Relaxed structures from a DFT study of the gas-phase abstraction NbI5 + CH3 → NbI4 + CH3I

They can include metastable forms and fragments. Learned potentials proposed many of the starting structures.

A free molecule (4 I and 1 Nb atoms, doublet), relaxed in ωB97X-D3(BJ):
5
pbc="F F F"
Nb -0.003 -0.001 0.001
I -1.372 2.183 -0.101
I -1.528 -2.024 0.483
I 1.158 -0.446 -2.258
I 1.745 0.288 1.875

The products' complex (1 C, 3 H, 5 I and 1 Nb atoms, doublet), relaxed in ωB97X-D3(BJ):
10
pbc="F F F"
Nb 0.846 -0.555 1.392
I 2.762 -0.456 3.161
I -0.159 1.802 1.906
I -1.366 -0.879 -0.432
I 2.38 -0.865 -0.701
I -0.342 -2.676 2.396
C -1.068 0.72 -1.776
H -1.108 1.645 -1.189
H -0.08 0.579 -2.229
H -1.865 0.684 -2.527
